Relaxed structures from a DFT study of SiH2SiH2 adsorbed on Si-terminated hexagonal MoSi2(10-11)

They can include metastable forms and reference structures, such as a clean host or a free molecule. Learned potentials proposed many of the starting structures, and made any amorphous part.

A slab (H4Mo18Si44), relaxed in rev-vdW-DF2 with the first 27 atoms held:
66
Lattice="10.3614 0 0 -1.1248 10.3002 0 0 0 22.5" pbc="T T F"
Si 4.466 0.665 6
Si 9.451 2.389 6.018
Si 7.545 4.098 6
Si 2.169 5.822 6.018
Si 0.262 7.532 6
Si 5.248 9.255 6.018
Si 1.502 1.751 6.596
Si 4.58 5.184 6.596
Si 7.659 8.617 6.596
Si 7.383 1.099 7.139
Mo 5.476 2.832 7.148
Si 0.1 4.532 7.139
Mo 8.555 6.265 7.148
Si 3.179 7.965 7.139
Mo 1.273 9.699 7.148
Mo 9.818 0.487 7.717
Mo 2.536 3.92 7.717
Mo 5.614 7.354 7.717
Si 3.408 1.566 8.296
Mo 8.417 3.292 8.287
Si 6.487 4.999 8.296
Mo 1.134 6.726 8.287
Si -0.796 8.433 8.296
Mo 4.213 10.159 8.287
Si 0.491 2.657 8.839
Si 3.57 6.09 8.839
Si 6.649 9.524 8.839
Si 1.384 0.369 9.369
Si 6.367 2.11 9.418
Si 4.471 3.806 9.355
Si 9.44 5.538 9.417
Si 7.538 7.239 9.379
Si 2.156 8.969 9.42
Si 1.482 4.907 10.033
Si 8.759 1.48 10.099
Si 4.561 8.339 10.08
Mo 2.333 2.557 10.483
Mo 5.448 5.979 10.512
Mo 8.5 9.411 10.482
Si 4.265 0.826 10.555
Si 0.064 7.699 10.618
Si 7.34 4.247 10.692
Mo 9.805 3.642 11.088
Mo 2.497 7.063 11.142
Mo 6.694 0.196 11.177
Mo 5.203 3.023 11.565
Mo 1.061 9.937 11.603
Mo 8.394 6.507 11.697
Si 0.298 1.311 11.849
Si 3.322 4.704 11.824
Si 6.438 8.126 11.848
Si 0.478 5.75 12.197
Si 3.447 9.308 12.236
Si 7.583 2.363 12.363
Si 8.71 0.047 12.801
Si 3.213 1.728 12.825
Si 4.452 6.958 12.805
Si 1.444 3.445 12.852
Si -0.934 8.893 12.859
Si 5.682 4.966 13.01
H 8.865 7.344 13.262
Si 7.776 5.462 13.971
Si 8.214 3.208 14.475
H 9.616 2.859 14.874
H 7.655 6.31 15.206
H 7.264 2.701 15.524

A slab (H4Mo18Si44), relaxed in rev-vdW-DF2 with the first 27 atoms held:
66
Lattice="10.3614 0 0 -1.1248 10.3002 0 0 0 22.5" pbc="T T F"
Si 4.466 0.665 6
Si 9.451 2.389 6.018
Si 7.545 4.098 6
Si 2.169 5.822 6.018
Si 0.262 7.532 6
Si 5.248 9.255 6.018
Si 1.502 1.751 6.596
Si 4.58 5.184 6.596
Si 7.659 8.617 6.596
Si 7.383 1.099 7.139
Mo 5.476 2.832 7.148
Si 0.1 4.532 7.139
Mo 8.555 6.265 7.148
Si 3.179 7.965 7.139
Mo 1.273 9.699 7.148
Mo 9.818 0.487 7.717
Mo 2.536 3.92 7.717
Mo 5.614 7.354 7.717
Si 3.408 1.566 8.296
Mo 8.417 3.292 8.287
Si 6.487 4.999 8.296
Mo 1.134 6.726 8.287
Si -0.796 8.433 8.296
Mo 4.213 10.159 8.287
Si 0.491 2.657 8.839
Si 3.57 6.09 8.839
Si 6.649 9.524 8.839
Si 1.386 0.378 9.369
Si 6.373 2.11 9.415
Si 4.467 3.804 9.354
Si 9.437 5.521 9.439
Si 7.554 7.233 9.38
Si 2.157 8.976 9.414
Si 8.787 1.469 10.069
Si 1.47 4.916 10.069
Si 4.556 8.339 10.058
Si 4.264 0.823 10.549
Mo 2.314 2.564 10.492
Mo 5.45 5.984 10.521
Mo 8.503 9.414 10.477
Si 0.074 7.707 10.575
Si 7.327 4.281 10.669
Mo 2.505 7.075 11.133
Mo 6.704 0.182 11.163
Mo 9.776 3.615 11.255
Mo 5.196 3.022 11.562
Mo 1.071 9.924 11.596
Mo 8.402 6.55 11.689
Si 0.292 1.247 11.848
Si 3.333 4.728 11.82
Si 6.417 8.133 11.789
Si 7.537 2.309 12.235
Si 0.481 5.898 12.238
Si 3.459 9.302 12.234
Si 3.227 1.687 12.809
Si 4.466 6.967 12.832
Si -0.913 8.725 12.804
Si 7.635 10.272 12.829
Si 1.562 3.472 12.874
Si 5.652 4.943 13.032
H 8.187 7.03 13.432
Si 9.086 3.652 13.7
H 7.734 2.63 13.842
Si 7.702 5.498 14.036
H 9.731 2.932 14.852
H 7.599 6.101 15.404

A slab (H4Mo18Si44), relaxed in rev-vdW-DF2 with the first 27 atoms held:
66
Lattice="10.3614 0 0 -1.1248 10.3002 0 0 0 22.5" pbc="T T F"
Si 4.466 0.665 6
Si 9.451 2.389 6.018
Si 7.545 4.098 6
Si 2.169 5.822 6.018
Si 0.262 7.532 6
Si 5.248 9.255 6.018
Si 1.502 1.751 6.596
Si 4.58 5.184 6.596
Si 7.659 8.617 6.596
Si 7.383 1.099 7.139
Mo 5.476 2.832 7.148
Si 0.1 4.532 7.139
Mo 8.555 6.265 7.148
Si 3.179 7.965 7.139
Mo 1.273 9.699 7.148
Mo 9.818 0.487 7.717
Mo 2.536 3.92 7.717
Mo 5.614 7.354 7.717
Si 3.408 1.566 8.296
Mo 8.417 3.292 8.287
Si 6.487 4.999 8.296
Mo 1.134 6.726 8.287
Si -0.796 8.433 8.296
Mo 4.213 10.159 8.287
Si 0.491 2.657 8.839
Si 3.57 6.09 8.839
Si 6.649 9.524 8.839
Si 1.387 0.374 9.348
Si 6.372 2.097 9.437
Si 4.459 3.804 9.352
Si 9.445 5.529 9.418
Si 7.542 7.239 9.37
Si 2.159 8.955 9.407
Si 8.78 1.478 10.055
Si 1.502 4.905 10.081
Si 4.573 8.334 10.091
Mo 2.397 2.549 10.498
Mo 5.428 5.965 10.517
Si 0.06 7.703 10.549
Mo 8.454 9.433 10.504
Si 4.228 0.768 10.56
Si 7.367 4.277 10.611
Mo 6.65 0.24 11.238
Mo 9.823 3.628 11.175
Mo 2.494 7.058 11.156
Mo 0.998 9.895 11.546
Mo 8.348 6.513 11.597
Mo 5.293 3.054 11.67
Si 0.257 1.238 11.849
Si 3.383 4.715 11.876
Si 6.456 8.189 11.867
Si 7.818 2.401 12.204
Si 0.374 5.893 12.226
Si 3.316 9.169 12.405
Si 1.53 3.503 12.842
Si 4.465 6.904 12.81
Si 9.407 8.581 12.811
Si 8.775 0.03 12.93
Si 2.927 1.557 12.881
Si 6.399 5.534 12.877
Si 5.424 1.177 13.281
H 3.511 9.283 13.91
Si 5.85 3.651 14.13
H 5.698 1.005 14.749
H 7.133 3.318 14.842
H 4.774 3.821 15.158

A slab (H4Mo18Si44), relaxed in rev-vdW-DF2 with the first 27 atoms held:
66
Lattice="10.3614 0 0 -1.1248 10.3002 0 0 0 22.5" pbc="T T F"
Si 4.466 0.665 6
Si 9.451 2.389 6.018
Si 7.545 4.098 6
Si 2.169 5.822 6.018
Si 0.262 7.532 6
Si 5.248 9.255 6.018
Si 1.502 1.751 6.596
Si 4.58 5.184 6.596
Si 7.659 8.617 6.596
Si 7.383 1.099 7.139
Mo 5.476 2.832 7.148
Si 0.1 4.532 7.139
Mo 8.555 6.265 7.148
Si 3.179 7.965 7.139
Mo 1.273 9.699 7.148
Mo 9.818 0.487 7.717
Mo 2.536 3.92 7.717
Mo 5.614 7.354 7.717
Si 3.408 1.566 8.296
Mo 8.417 3.292 8.287
Si 6.487 4.999 8.296
Mo 1.134 6.726 8.287
Si -0.796 8.433 8.296
Mo 4.213 10.159 8.287
Si 0.491 2.657 8.839
Si 3.57 6.09 8.839
Si 6.649 9.524 8.839
Si 1.387 0.376 9.366
Si 6.379 2.11 9.417
Si 4.472 3.802 9.364
Si 9.437 5.519 9.444
Si 7.556 7.235 9.381
Si 2.157 8.974 9.413
Si 8.782 1.485 10.079
Si 1.475 4.905 10.062
Si 4.561 8.338 10.058
Mo 2.334 2.55 10.475
Mo 5.446 5.982 10.519
Mo 8.502 9.422 10.48
Si 4.268 0.815 10.552
Si 0.066 7.709 10.576
Si 7.341 4.293 10.661
Mo 2.5 7.066 11.126
Mo 6.699 0.188 11.154
Mo 9.796 3.624 11.299
Mo 5.217 3.006 11.587
Mo 1.07 9.918 11.594
Mo 8.384 6.548 11.691
Si 0.306 1.246 11.836
Si 3.315 4.712 11.84
Si 6.421 8.147 11.805
Si 7.606 2.336 12.205
Si 0.473 5.898 12.224
Si 3.453 9.285 12.229
Si 8.752 0.027 12.839
Si 3.237 1.685 12.801
Si 4.456 6.971 12.818
Si -0.936 8.729 12.812
Si 1.539 3.41 12.852
Si 5.642 4.959 13.01
H 8.172 6.906 13.491
Si 9.372 3.922 13.886
Si 7.623 5.455 14.099
H -0.013 4.918 14.535
H 9.364 2.728 14.805
H 7.426 6.119 15.432
